Relaxed point defects in Ca3Sb2Br6 (R-3m)

Each is one defect in a periodic cell, named by the atoms that it adds and removes. Nearby atoms may have rearranged, and its site needn't be the most stable one. Unless it was free, the lattice is the bulk crystal's, which may come from another functional.

One Ca vacancy (Br42Ca20Sb14, charge -2), relaxed in r2SCAN+rVV10:
76
Lattice="-8.3645 -7.2438 0 2.0911 -10.8658 0 -4.1822 -2.4146 23.9764" pbc="T T T"
Ca -4.182 -14.491 0.086
Ca -6.275 -10.866 0.084
Ca -2.09 -10.864 0.085
Ca -8.363 -7.244 0.128
Ca -4.188 -7.24 0.07
Ca 0 -7.25 0.067
Ca -2.085 -3.619 0.068
Br -6.278 -15.678 1.631
Br -4.182 -12.074 1.626
Br -0.014 -12.085 1.63
Br -6.257 -8.459 1.631
Br -2.103 -8.439 1.604
Br -4.165 -4.824 1.604
Br -0.004 -4.846 1.603
Br -8.37 -9.796 4.686
Br -0.115 -9.609 4.691
Br -6.166 -5.972 4.683
Br -6.268 -13.272 4.762
Br -2.116 -13.284 4.765
Br -4.179 -9.688 4.764
Br -2.097 -6.049 4.82
Ca -4.291 -7.252 6.347
Ca 0.043 -7.341 6.347
Ca -2.048 -3.548 6.346
Ca -4.235 -14.58 6.361
Ca -1.998 -10.869 6.366
Ca -6.334 -10.791 6.361
Br -4.19 -12.08 7.894
Br -6.28 -15.581 8.049
Br -8.382 -12.109 7.955
Br -6.181 -8.518 8.045
Br -2.117 -8.436 7.957
Br -4.166 -4.834 7.952
Br -0.118 -12.153 8.056
Sb -8.379 -16.901 11.006
Sb -8.364 -9.665 11.01
Sb -6.267 -6.021 11.003
Sb -6.266 -13.25 11.05
Sb -2.123 -13.281 11.059
Sb -4.172 -9.674 11.057
Sb -2.1 -6.031 11.05
Sb -8.342 -14.496 12.621
Sb -8.344 -7.242 12.585
Sb -4.181 -7.243 12.632
Sb -2.072 -3.612 12.628
Sb -4.188 -14.509 12.656
Sb -2.054 -10.869 12.653
Sb -6.268 -10.845 12.659
Br -6.272 -15.699 16.091
Br -8.361 -12.067 16.087
Br -4.176 -12.071 16.083
Br -10.446 -8.447 16.092
Br -6.274 -8.444 16.089
Br -2.082 -8.448 16.087
Br -4.179 -4.827 16.089
Ca -8.361 -16.9 17.665
Ca -10.451 -13.277 17.657
Ca -6.269 -13.279 17.651
Ca -2.087 -13.277 17.656
Ca -8.359 -9.656 17.663
Ca -4.18 -9.655 17.65
Ca -6.271 -6.033 17.662
Br -8.36 -14.482 19.258
Br -4.18 -14.482 19.257
Br -10.454 -10.863 19.259
Br -6.266 -10.867 19.256
Br -2.094 -10.863 19.258
Br -8.362 -7.241 19.265
Br -4.178 -7.243 19.257
Br -10.448 -15.693 22.431
Br -6.279 -15.692 22.433
Br -8.365 -12.078 22.432
Br -4.17 -12.087 22.442
Br -10.472 -8.453 22.441
Br -6.275 -8.451 22.421
Br -4.174 -4.811 22.441

One Sb vacancy (Br42Ca21Sb13, charge -1), loosely relaxed in r2SCAN+rVV10:
76
Lattice="-8.3645 -7.2438 0 2.0911 -10.8658 0 -4.1822 -2.4146 23.9764" pbc="T T T"
Ca -4.182 -14.489 -0.001
Ca -4.182 -7.243 -0.002
Ca -2.091 -3.622 -0.002
Br -6.275 -15.697 1.577
Br -4.183 -12.074 1.575
Br -0.003 -12.073 1.576
Br -6.274 -8.452 1.576
Br -2.091 -8.452 1.576
Br -4.183 -4.829 1.579
Br 0.001 -4.829 1.576
Br -6.272 -13.298 4.689
Br -2.108 -13.281 4.696
Br -8.377 -9.652 4.68
Br -4.171 -9.663 4.671
Br -0.001 -9.656 4.707
Br -6.286 -6.038 4.695
Br -2.083 -6.04 4.685
Ca -4.188 -14.497 6.319
Ca -6.272 -10.867 6.266
Ca -2.099 -10.861 6.314
Ca -8.373 -7.252 6.319
Ca -4.183 -7.249 6.286
Ca 0.002 -7.239 6.323
Ca -2.101 -3.63 6.29
Br -6.265 -8.47 7.836
Br -6.277 -15.706 7.879
Br -4.199 -12.073 7.861
Br -0.024 -12.097 7.851
Br -8.352 -12.041 7.851
Br -2.1 -8.436 7.854
Br -4.185 -4.849 7.864
Sb -4.158 -9.645 11.136
Sb -8.404 -17.126 11.223
Sb -6.287 -13.342 11.234
Sb -1.862 -5.893 11.242
Sb -2.144 -13.461 11.271
Sb -8.444 -8.827 11.325
Sb -6.422 -6.351 11.386
Sb -6.373 -10.693 12.609
Sb -4.028 -7.221 12.722
Sb -8.286 -14.652 12.816
Sb -2.174 -10.981 12.76
Sb -1.945 -3.395 12.823
Sb -4.276 -14.683 12.877
Br -6.277 -15.727 16.117
Br -8.357 -12.088 16.094
Br -4.195 -12.087 16.082
Br -2.073 -8.459 16.11
Br -10.443 -8.421 16.1
Br -6.278 -8.434 16.069
Br -4.167 -4.84 16.096
Ca -2.088 -13.278 17.632
Ca -8.358 -9.66 17.637
Ca -4.19 -9.665 17.626
Ca -8.364 -16.905 17.696
Ca -10.446 -13.285 17.664
Ca -6.27 -13.292 17.652
Ca -6.262 -6.043 17.665
Br -8.357 -14.482 19.286
Br -4.171 -14.487 19.263
Br -10.454 -10.857 19.256
Br -6.273 -10.866 19.254
Br -2.112 -10.876 19.265
Br -8.351 -7.259 19.278
Br -4.175 -7.261 19.265
Br -10.454 -15.697 22.392
Br -6.273 -15.697 22.393
Br -8.364 -12.071 22.391
Br -4.183 -12.074 22.391
Br -10.456 -8.451 22.393
Br -6.273 -8.452 22.393
Br -4.182 -4.83 22.391
Ca -10.455 -13.28 23.972
Ca -6.275 -13.281 23.972
Ca -4.182 -9.66 23.974
Ca -4.184 -2.415 23.973

One Br vacancy (Br41Ca21Sb14, charge -1), relaxed in r2SCAN+rVV10:
76
Lattice="-8.3645 -7.2438 0 2.0911 -10.8658 0 -4.1822 -2.4146 23.9764" pbc="T T T"
Ca -4.178 -14.488 0.038
Ca -6.272 -10.867 0.026
Ca -2.092 -10.866 0.023
Ca -8.365 -7.246 0.026
Ca -4.185 -7.243 0.036
Ca 0.002 -7.246 0.024
Ca -2.091 -3.628 0.036
Br -6.272 -15.699 1.6
Br -4.181 -12.067 1.607
Br -0.003 -12.075 1.599
Br -6.28 -8.455 1.606
Br -2.09 -8.451 1.597
Br -4.181 -4.831 1.612
Br 0.007 -4.838 1.605
Br -0.004 -9.655 4.677
Br -6.135 -13.362 4.813
Br -2.11 -13.312 4.794
Br -8.485 -9.764 4.776
Br -4.201 -9.523 4.792
Br -2.099 -6.06 4.792
Br -6.252 -6.033 4.798
Ca -6.276 -10.88 6.274
Ca -2.11 -10.848 6.269
Ca -8.38 -7.289 6.254
Ca 0.033 -7.255 6.304
Ca -2.233 -3.726 6.54
Ca -4.032 -14.583 6.59
Ca -4.188 -7.095 6.567
Br -6.315 -15.779 7.91
Br -8.314 -12.113 7.908
Br -4.173 -11.996 7.916
Br -0.022 -12.028 7.875
Br -6.354 -8.501 7.894
Br -2.034 -8.481 7.917
Sb -8.367 -16.907 11.047
Sb -2.052 -13.31 10.969
Sb -6.268 -6.05 11.023
Sb -2.148 -5.999 11.045
Sb -6.273 -13.24 11.064
Sb -4.225 -9.636 11.143
Sb -8.365 -9.663 11.159
Sb -8.33 -14.504 12.621
Sb -4.123 -14.484 12.567
Sb -2.062 -10.883 12.63
Sb -6.261 -10.892 12.738
Sb -8.403 -7.211 12.702
Sb -4.191 -7.196 12.684
Sb -2.128 -3.616 12.665
Br -6.256 -15.69 16.097
Br -8.366 -12.071 16.099
Br -4.164 -12.079 16.101
Br -10.454 -8.462 16.112
Br -6.276 -8.445 16.097
Br -2.087 -8.445 16.086
Br -4.182 -4.822 16.117
Ca -8.357 -16.899 17.652
Ca -10.453 -13.282 17.672
Ca -6.268 -13.278 17.664
Ca -2.085 -13.278 17.694
Ca -8.362 -9.658 17.676
Ca -4.177 -9.657 17.656
Ca -6.272 -6.035 17.68
Br -8.357 -14.49 19.268
Br -4.187 -14.485 19.284
Br -10.446 -10.873 19.286
Br -6.264 -10.864 19.269
Br -2.085 -10.849 19.272
Br -4.179 -7.251 19.274
Br -8.367 -7.24 19.275
Br -10.449 -15.698 22.412
Br -6.272 -15.7 22.415
Br -8.364 -12.069 22.411
Br -4.18 -12.074 22.407
Br -6.276 -8.452 22.413
Br -10.453 -8.45 22.415
Br -4.185 -4.834 22.412

One interstitial Ca atom (Br42Ca22Sb14, charge +2), relaxed in r2SCAN+rVV10:
78
Lattice="-8.3645 -7.2438 0 2.0911 -10.8658 0 -4.1822 -2.4146 23.9764" pbc="T T T"
Br -6.258 -15.691 1.579
Br -4.185 -12.09 1.579
Br 0.016 -12.062 1.568
Br -6.273 -8.473 1.569
Br -2.092 -8.453 1.603
Br -4.195 -4.82 1.579
Br -0.019 -4.821 1.568
Br -6.438 -13.196 4.556
Br -1.925 -13.191 4.558
Br -6.272 -6.234 4.559
Br -8.366 -9.666 4.653
Br -4.176 -9.742 4.689
Br 0.065 -9.623 4.691
Br -2.164 -6.012 4.692
Ca -4.18 -14.495 5.612
Ca -6.321 -10.863 6.225
Ca -2.014 -10.842 6.208
Ca -8.35 -7.299 6.229
Ca -4.197 -7.335 6.211
Ca -0.065 -7.199 6.208
Ca -2.059 -3.595 6.23
Br -6.136 -15.601 7.682
Br -4.165 -12.251 7.684
Br -4.339 -4.769 7.687
Br -8.374 -12.079 7.88
Br 0.004 -12.074 7.882
Br -6.274 -8.472 7.881
Br -2.091 -8.459 7.863
Ca -4.186 -14.495 9.548
Sb -8.351 -16.897 11.28
Sb -8.384 -9.664 11.316
Sb -4.193 -9.66 11.264
Sb -2.087 -6.035 11.307
Sb -6.299 -13.258 11.569
Sb -2.066 -13.292 11.569
Sb -6.297 -6.071 11.563
Sb -2.08 -10.772 12.931
Sb -4.093 -7.301 12.948
Sb -8.417 -14.551 12.97
Sb -6.251 -10.762 12.976
Sb -8.448 -7.297 12.982
Sb -1.997 -3.689 12.999
Sb -4.175 -14.502 13.171
Br -8.35 -12.076 16.05
Br -6.279 -15.7 16.064
Br -4.171 -12.056 16.053
Br -10.46 -8.446 16.054
Br -6.264 -8.436 16.053
Br -2.081 -8.446 16.075
Br -4.167 -4.836 16.057
Ca -8.363 -16.905 17.709
Ca -10.442 -13.276 17.702
Ca -6.266 -13.276 17.689
Ca -2.086 -13.278 17.69
Ca -8.359 -9.654 17.679
Ca -4.181 -9.649 17.699
Ca -6.268 -6.033 17.695
Br -8.352 -14.483 19.246
Br -4.177 -14.482 19.236
Br -10.446 -10.857 19.238
Br -6.274 -10.862 19.237
Br -2.095 -10.869 19.246
Br -8.356 -7.248 19.242
Br -4.177 -7.235 19.245
Br -10.467 -15.701 22.364
Br -6.271 -15.684 22.363
Br -8.36 -12.077 22.377
Br -4.182 -12.068 22.377
Br -10.445 -8.459 22.364
Br -6.279 -8.454 22.378
Br -4.182 -4.829 22.364
Ca -8.364 -16.903 23.922
Ca -10.46 -13.289 23.942
Ca -12.537 -9.659 23.943
Ca -6.279 -6.029 23.943
Ca -6.271 -13.277 23.96
Ca -8.362 -9.665 23.962
Ca -4.189 -9.659 23.961

One interstitial Ca atom (Br42Ca22Sb14, charge +1, atomic moments summing to 0.4 μB), relaxed in r2SCAN+rVV10:
78
Lattice="-8.3645 -7.2438 0 2.0911 -10.8658 0 -4.1822 -2.4146 23.9764" pbc="T T T"
Br -6.259 -15.692 1.549
Br -4.187 -12.089 1.549
Br 0.016 -12.065 1.542
Br -6.276 -8.472 1.544
Br -4.192 -4.819 1.549
Br -0.018 -4.82 1.544
Br -2.091 -8.454 1.579
Br -6.418 -13.2 4.528
Br -1.938 -13.207 4.533
Br -6.273 -6.219 4.535
Br -8.357 -9.663 4.635
Br -4.171 -9.732 4.66
Br 0.056 -9.633 4.664
Br -2.145 -6.016 4.662
Ca -4.181 -14.497 5.659
Ca -6.303 -10.865 6.22
Ca -2.025 -10.857 6.204
Ca -8.353 -7.29 6.229
Ca -4.191 -7.322 6.196
Ca -0.043 -7.206 6.198
Ca -2.056 -3.599 6.218
Br -6.128 -15.6 7.653
Br -4.163 -12.267 7.654
Br -4.33 -4.773 7.658
Br -8.356 -12.076 7.838
Br 0 -12.083 7.845
Br -6.268 -8.461 7.843
Br -2.083 -8.459 7.815
Ca -4.164 -14.525 9.637
Sb -4.192 -9.697 11.062
Sb -2.061 -5.986 11.064
Sb -8.353 -16.915 11.226
Sb -8.407 -9.616 11.253
Sb -6.228 -13.287 11.574
Sb -2.121 -13.279 11.668
Sb -6.364 -6.044 11.658
Sb -3.92 -7.374 12.748
Sb -8.559 -14.527 12.839
Sb -6.216 -10.699 12.835
Sb -2.162 -10.605 12.868
Sb -1.953 -3.765 12.881
Sb -8.543 -7.311 12.981
Sb -4.205 -14.494 13.25
Br -8.346 -12.091 16.139
Br -10.478 -8.442 16.138
Br -6.239 -8.441 16.123
Br -4.143 -4.85 16.138
Br -6.313 -15.709 16.156
Br -4.176 -12.042 16.159
Br -2.075 -8.452 16.227
Ca -6.267 -13.278 17.741
Ca -2.089 -13.289 17.731
Ca -8.353 -9.656 17.694
Ca -6.267 -6.036 17.715
Ca -8.369 -16.916 17.799
Ca -10.432 -13.277 17.778
Ca -4.179 -9.646 17.781
Br -8.337 -14.482 19.341
Br -4.177 -14.497 19.296
Br -6.289 -10.861 19.308
Br -2.1 -10.898 19.339
Br -10.436 -10.841 19.301
Br -8.335 -7.264 19.302
Br -4.193 -7.219 19.326
Br -10.47 -15.701 22.364
Br -6.268 -15.685 22.363
Br -8.36 -12.075 22.38
Br -4.186 -12.07 22.377
Br -10.443 -8.46 22.365
Br -6.278 -8.457 22.379
Br -4.181 -4.827 22.362
Ca -8.364 -16.903 23.905
Ca -10.461 -13.288 23.927
Ca -6.272 -13.279 23.947
Ca -8.362 -9.665 23.949
Ca -4.189 -9.66 23.948
Ca -6.276 -6.031 23.925
Ca -4.175 -2.415 23.926

One interstitial Sb atom (Br42Ca21Sb15, charge +1), loosely relaxed in r2SCAN+rVV10:
78
Lattice="-8.3645 -7.2438 0 2.0911 -10.8658 0 -4.1822 -2.4146 23.9764" pbc="T T T"
Ca -4.167 -14.493 0.02
Ca -6.256 -10.874 0.013
Ca -2.077 -10.875 0.018
Ca -8.35 -7.253 0.02
Ca 0.015 -7.25 0.025
Ca -4.166 -7.249 0.016
Ca -2.077 -3.63 0.02
Br -6.258 -15.702 1.609
Br -4.168 -12.078 1.607
Br 0.013 -12.083 1.608
Br -6.255 -8.459 1.603
Br -2.08 -8.461 1.608
Br -4.169 -4.835 1.608
Br 0.017 -4.832 1.609
Br -6.26 -13.224 4.612
Br -2.091 -13.231 4.581
Br 0.002 -9.658 4.613
Br -8.302 -9.624 4.621
Br -4.199 -9.644 4.646
Br -6.277 -6.004 4.616
Br -2.094 -6.03 4.578
Ca -4.174 -14.437 6.148
Ca 0.007 -7.223 6.123
Ca -2.065 -3.59 6.093
Ca -6.265 -10.852 6.234
Ca -2.096 -10.849 6.177
Ca -8.355 -7.213 6.181
Ca -4.183 -7.209 6.16
Br -8.395 -12.092 7.749
Br -4.142 -4.752 7.689
Br -6.265 -15.639 7.765
Br -4.163 -12.057 7.822
Br 0.006 -12.07 7.762
Br -6.268 -8.412 7.816
Br -2.087 -8.413 7.764
Sb -8.262 -7.116 10.932
Sb -6.136 -13.342 11.05
Sb -8.472 -10.096 10.967
Sb -0.556 -9.42 10.984
Sb -5.477 -5.788 10.993
Sb -1.967 -13.206 11.192
Sb -4.419 -9.648 11.386
Sb -2.556 -6.1 11.406
Sb -4.045 -14.448 12.725
Sb -8.077 -14.521 12.785
Sb -6.467 -11.026 12.805
Sb -2.223 -10.861 12.864
Sb -2.099 -3.591 12.901
Sb -4.419 -7.381 13.149
Sb -7.303 -17.234 13.391
Br -8.303 -12.115 16.238
Br -4.153 -12.15 16.194
Br -6.292 -8.49 16.229
Br -1.996 -8.517 16.178
Br -4.165 -4.893 16.219
Br -6.197 -15.74 16.335
Br -10.408 -8.51 16.287
Ca -4.137 -9.709 17.749
Ca -10.408 -13.339 17.79
Ca -2.063 -13.343 17.837
Ca -8.326 -16.957 17.9
Ca -6.226 -13.307 17.883
Ca -8.329 -9.72 17.888
Ca -6.211 -6.106 17.902
Br -8.34 -14.521 19.404
Br -4.133 -14.534 19.423
Br -10.436 -10.951 19.392
Br -6.186 -10.882 19.399
Br -2.096 -10.911 19.375
Br -8.322 -7.3 19.441
Br -4.098 -7.338 19.369
Br -10.441 -15.707 22.406
Br -6.258 -15.705 22.404
Br -8.344 -12.079 22.402
Br -4.166 -12.079 22.408
Br -10.442 -8.457 22.404
Br -6.253 -8.458 22.406
Br -4.169 -4.841 22.405

One interstitial Sb atom (Br42Ca21Sb15, charge +3), relaxed in r2SCAN+rVV10:
78
Lattice="-8.3645 -7.2438 0 2.0911 -10.8658 0 -4.1822 -2.4146 23.9764" pbc="T T T"
Ca -4.18 -14.49 0.043
Ca -6.27 -10.865 0.013
Ca -2.094 -10.868 0.025
Ca 0.005 -7.251 0.024
Ca -8.365 -7.249 0.017
Ca -4.176 -7.241 0.024
Ca -2.085 -3.625 0.017
Br -6.274 -15.704 1.631
Br -4.184 -12.07 1.63
Br 0.001 -12.08 1.623
Br -6.272 -8.452 1.621
Br -2.089 -8.454 1.628
Br -4.173 -4.83 1.631
Br 0.007 -4.831 1.62
Br -6.245 -13.286 4.793
Br -2.057 -13.303 4.786
Br -8.331 -9.689 4.793
Br -4.172 -9.696 4.786
Br 0.021 -9.68 4.782
Br -2.071 -6.061 4.773
Br -6.262 -6.045 4.774
Ca -4.153 -14.499 6.297
Ca -6.25 -10.887 6.338
Ca -2.07 -10.888 6.294
Ca -8.341 -7.268 6.289
Ca -4.174 -7.272 6.272
Ca 0.022 -7.258 6.284
Ca -2.059 -3.655 6.297
Br -6.249 -15.714 7.981
Br -8.348 -12.112 8.003
Br -4.136 -12.097 8.007
Br 0.023 -12.102 7.993
Br -6.257 -8.453 8.001
Br -2.074 -8.464 7.981
Br -4.155 -4.874 7.965
Sb -8.335 -16.916 10.568
Sb -6.041 -13.236 10.987
Sb -8.344 -9.871 11.014
Sb -4.257 -9.571 10.979
Sb -6.126 -5.887 11.006
Sb -1.969 -13.486 11.066
Sb -2.17 -6.016 11.064
Sb -8.315 -7.262 12.228
Sb -8.247 -14.543 12.293
Sb -2.019 -10.878 12.303
Sb -6.185 -10.889 12.707
Sb -4.188 -7.255 12.726
Sb -4.088 -14.475 12.781
Sb -1.99 -3.698 12.808
Sb -8.262 -16.936 13.983
Br -8.329 -12.073 15.997
Br -4.157 -12.102 15.995
Br -6.255 -8.457 15.992
Br -4.165 -4.841 16.019
Br -1.942 -8.512 16.122
Br -6.339 -15.784 16.155
Br -10.44 -8.35 16.155
Ca -6.26 -13.254 17.698
Ca -2.129 -13.316 17.72
Ca -10.415 -13.237 17.69
Ca -8.301 -9.675 17.706
Ca -4.175 -9.696 17.662
Ca -6.199 -6.099 17.724
Ca -8.35 -16.913 18.134
Br -4.213 -14.537 19.222
Br -6.233 -10.87 19.241
Br -10.436 -10.831 19.215
Br -4.092 -7.292 19.209
Br -8.343 -14.354 19.322
Br -2.2 -10.947 19.321
Br -8.226 -7.322 19.333
Br -10.443 -15.704 22.393
Br -6.28 -15.702 22.394
Br -8.361 -12.063 22.394
Br -4.188 -12.083 22.396
Br -6.259 -8.457 22.396
Br -10.452 -8.444 22.393
Br -4.18 -4.831 22.376

One interstitial Sb atom (Br42Ca21Sb15, charge -1), loosely relaxed in r2SCAN+rVV10:
78
Lattice="-8.3645 -7.2438 0 2.0911 -10.8658 0 -4.1822 -2.4146 23.9764" pbc="T T T"
Ca -4.238 -14.458 0.044
Ca -6.325 -10.812 0.03
Ca -2.159 -10.838 0.032
Ca 2.04 -10.819 0.019
Ca -4.232 -7.203 0.001
Ca -0.058 -7.205 0.038
Br -6.323 -15.661 1.602
Br -0.042 -12.055 1.569
Br -4.24 -12.038 1.605
Br -6.319 -8.401 1.584
Br -2.153 -8.418 1.593
Br -4.206 -4.799 1.571
Br -0.062 -4.783 1.583
Br -1.988 -13.319 4.528
Br -6.225 -13.277 4.608
Br -8.25 -9.728 4.583
Br -4.145 -9.668 4.621
Br 0.106 -9.659 4.555
Br -6.135 -6.086 4.578
Br -2.018 -6.107 4.626
Ca -4.085 -14.504 6.112
Ca -1.991 -10.904 6.097
Ca -8.254 -7.285 6.119
Ca 0.091 -7.284 6.219
Ca -2.002 -3.663 6.153
Ca -6.195 -10.899 6.264
Ca -4.098 -7.287 6.277
Br -6.127 -15.75 7.685
Br -4.037 -12.111 7.705
Br 0.107 -12.1 7.657
Br -1.975 -8.563 7.73
Br -4.112 -4.808 7.712
Br -8.324 -12.113 7.793
Br -6.232 -8.476 7.783
Sb -8.029 -17.011 10.849
Sb -6.006 -13.459 10.841
Sb -1.729 -13.331 10.873
Sb -2.322 -6.437 10.908
Sb -5.732 -6.296 11.233
Sb -3.983 -9.903 11.297
Sb -8.182 -9.949 11.383
Sb -8.212 -14.603 12.308
Sb -3.813 -14.503 12.442
Sb -2.078 -4.086 12.477
Sb -5.995 -11.312 12.726
Sb -1.416 -11.127 12.674
Sb -6.032 -17.022 12.905
Sb -3.886 -7.61 12.981
Sb -9.003 -8.708 13.754
Br -8.546 -12.121 16.047
Br -6.143 -8.141 16.163
Br -4.314 -11.947 16.326
Br -4.395 -4.587 16.308
Br -8.898 -18.951 16.435
Br -6.511 -15.608 16.393
Br -2.166 -8.34 16.382
Ca -8.548 -9.441 17.121
Ca -10.626 -13.093 17.773
Ca -6.482 -13.107 17.781
Ca -4.33 -9.509 17.867
Ca -6.429 -5.885 17.882
Ca -2.318 -13.144 18.046
Ca -8.542 -16.722 18.125
Br -10.432 -10.646 19.243
Br -6.624 -10.613 19.177
Br -8.47 -7.315 19.296
Br -4.298 -7.062 19.449
Br -4.465 -14.354 19.5
Br -8.552 -14.213 19.487
Br -2.355 -10.701 19.604
Br -6.358 -15.672 22.433
Br -8.415 -12.024 22.441
Br -10.514 -8.404 22.427
Br -6.316 -8.43 22.411
Br -4.218 -4.764 22.416
Br -10.508 -15.64 22.477
Br -4.267 -12.034 22.465
Ca -6.318 -6.004 23.952

One interstitial Sb atom (Br42Ca21Sb15, charge +2, atomic moments summing to 0.5 μB), relaxed in r2SCAN+rVV10:
78
Lattice="-8.3645 -7.2438 0 2.0911 -10.8658 0 -4.1822 -2.4146 23.9764" pbc="T T T"
Ca -4.178 -14.493 0.04
Ca -6.267 -10.868 0.017
Ca -2.089 -10.872 0.029
Ca -8.358 -7.249 0.021
Ca -4.174 -7.246 0.027
Ca 0.006 -7.25 0.03
Ca -2.083 -3.626 0.02
Br -6.272 -15.703 1.621
Br -4.182 -12.075 1.62
Br 0.01 -12.079 1.613
Br -6.267 -8.457 1.61
Br -2.087 -8.459 1.62
Br -4.17 -4.833 1.62
Br 0.009 -4.829 1.611
Br -6.276 -13.263 4.731
Br -2.041 -13.262 4.683
Br -8.303 -9.672 4.73
Br -4.176 -9.711 4.725
Br 0.023 -9.666 4.739
Br -6.288 -6.055 4.676
Br -2.034 -6.075 4.692
Ca -4.146 -14.485 6.187
Ca -4.176 -7.259 6.185
Ca -2.051 -3.647 6.21
Ca -6.249 -10.88 6.332
Ca -2.069 -10.881 6.266
Ca -8.343 -7.259 6.267
Ca 0.028 -7.257 6.284
Br -4.156 -4.848 7.783
Br -6.205 -15.698 7.913
Br -8.367 -12.106 7.948
Br -4.124 -12.106 7.924
Br 0.016 -12.111 7.928
Br -6.253 -8.422 7.922
Br -2.104 -8.447 7.914
Sb -8.366 -16.827 10.56
Sb -8.418 -9.905 11.017
Sb -4.362 -9.462 11.037
Sb -5.968 -13.265 11.068
Sb -5.854 -5.749 11.124
Sb -2.051 -13.723 11.162
Sb -2.342 -5.938 11.183
Sb -8.285 -7.223 12.077
Sb -2.077 -10.891 12.168
Sb -8.27 -14.471 12.34
Sb -6.236 -10.87 12.716
Sb -4.171 -7.29 12.929
Sb -1.994 -3.659 12.931
Sb -4.157 -14.473 12.981
Sb -8.261 -17.069 13.786
Br -8.315 -12.098 16.066
Br -4.14 -12.093 16.063
Br -6.26 -8.471 16.069
Br -4.156 -4.849 16.074
Br -6.286 -15.768 16.197
Br -1.991 -8.509 16.161
Br -10.428 -8.424 16.2
Ca -10.412 -13.277 17.72
Ca -6.238 -13.285 17.733
Ca -4.164 -9.688 17.715
Ca -2.096 -13.317 17.758
Ca -8.308 -9.698 17.753
Ca -6.217 -6.087 17.757
Ca -8.335 -16.923 18.01
Br -4.175 -14.529 19.288
Br -8.335 -14.415 19.342
Br -10.431 -10.878 19.278
Br -6.226 -10.89 19.291
Br -2.146 -10.928 19.346
Br -4.114 -7.279 19.271
Br -8.261 -7.316 19.357
Br -10.445 -15.706 22.409
Br -6.275 -15.703 22.411
Br -8.356 -12.069 22.409
Br -4.183 -12.081 22.413
Br -6.259 -8.459 22.41
Br -10.447 -8.449 22.41
Br -4.176 -4.832 22.396

One interstitial Br atom (Br43Ca21Sb14, charge +1), loosely relaxed in r2SCAN+rVV10:
78
Lattice="-8.3645 -7.2438 0 2.0911 -10.8658 0 -4.1822 -2.4146 23.9764" pbc="T T T"
Br -6.273 -15.692 1.493
Br -4.186 -12.077 1.488
Br 0.005 -12.075 1.496
Br -6.27 -8.455 1.491
Br -2.093 -8.455 1.498
Br -4.183 -4.827 1.485
Br -0.001 -4.827 1.489
Br -2.094 -13.277 4.504
Br -6.293 -13.243 4.537
Br -8.347 -9.679 4.545
Br -4.233 -9.693 4.536
Br -0.014 -9.67 4.539
Br -2.104 -6.054 4.497
Br -6.312 -6.036 4.5
Ca -4.229 -7.24 6.038
Ca -4.179 -14.473 6.051
Ca -2.119 -10.874 6.088
Ca -8.375 -7.257 6.098
Ca -0.013 -7.242 6.08
Ca -2.104 -3.66 6.056
Ca -6.291 -10.87 6.164
Br -6.233 -15.666 7.641
Br -0.023 -12.151 7.646
Br -2.167 -8.418 7.632
Br -8.405 -12.093 7.747
Br -4.181 -12.095 7.747
Br -6.279 -8.431 7.745
Br -4.205 -4.84 7.702
Br -8.392 -16.901 10.024
Sb -6.334 -13.313 11.168
Sb -2.122 -13.208 11.21
Sb -8.387 -9.555 11.177
Sb -4.102 -9.634 11.2
Sb -6.324 -6.044 11.24
Sb -2.083 -6.038 11.163
Sb -8.385 -16.885 12.508
Sb -6.245 -10.852 12.71
Sb -4.205 -14.465 12.8
Sb -4.152 -7.212 12.806
Sb -2.074 -3.599 12.761
Sb -8.397 -14.066 13.057
Sb -2.427 -11.071 13.121
Sb -8.042 -7.44 13.113
Br -6.273 -15.675 16.098
Br -10.409 -8.455 16.11
Br -2.064 -8.486 16.094
Br -4.148 -4.819 16.058
Br -4.212 -12.097 16.195
Br -8.301 -12.028 16.177
Br -6.204 -8.506 16.157
Ca -8.336 -16.911 17.739
Ca -10.431 -13.277 17.684
Ca -2.065 -13.299 17.718
Ca -6.233 -6.039 17.675
Ca -6.264 -13.293 17.818
Ca -4.14 -9.679 17.795
Ca -8.326 -9.647 17.794
Br -8.39 -14.507 19.291
Br -4.137 -14.53 19.282
Br -10.444 -10.885 19.277
Br -6.243 -10.864 19.345
Br -2.035 -10.899 19.296
Br -8.314 -7.206 19.28
Br -4.147 -7.219 19.262
Br -10.461 -15.7 22.308
Br -6.272 -15.69 22.309
Br -8.36 -12.076 22.314
Br -4.177 -12.077 22.318
Br -10.448 -8.454 22.31
Br -6.269 -8.448 22.313
Br -4.179 -4.826 22.31
Ca -8.365 -16.902 23.889
Ca -10.456 -13.282 23.89
Ca -6.271 -13.283 23.902
Ca -8.361 -9.66 23.896
Ca -4.184 -9.659 23.9
Ca -6.271 -6.033 23.891
Ca -4.177 -2.415 23.9
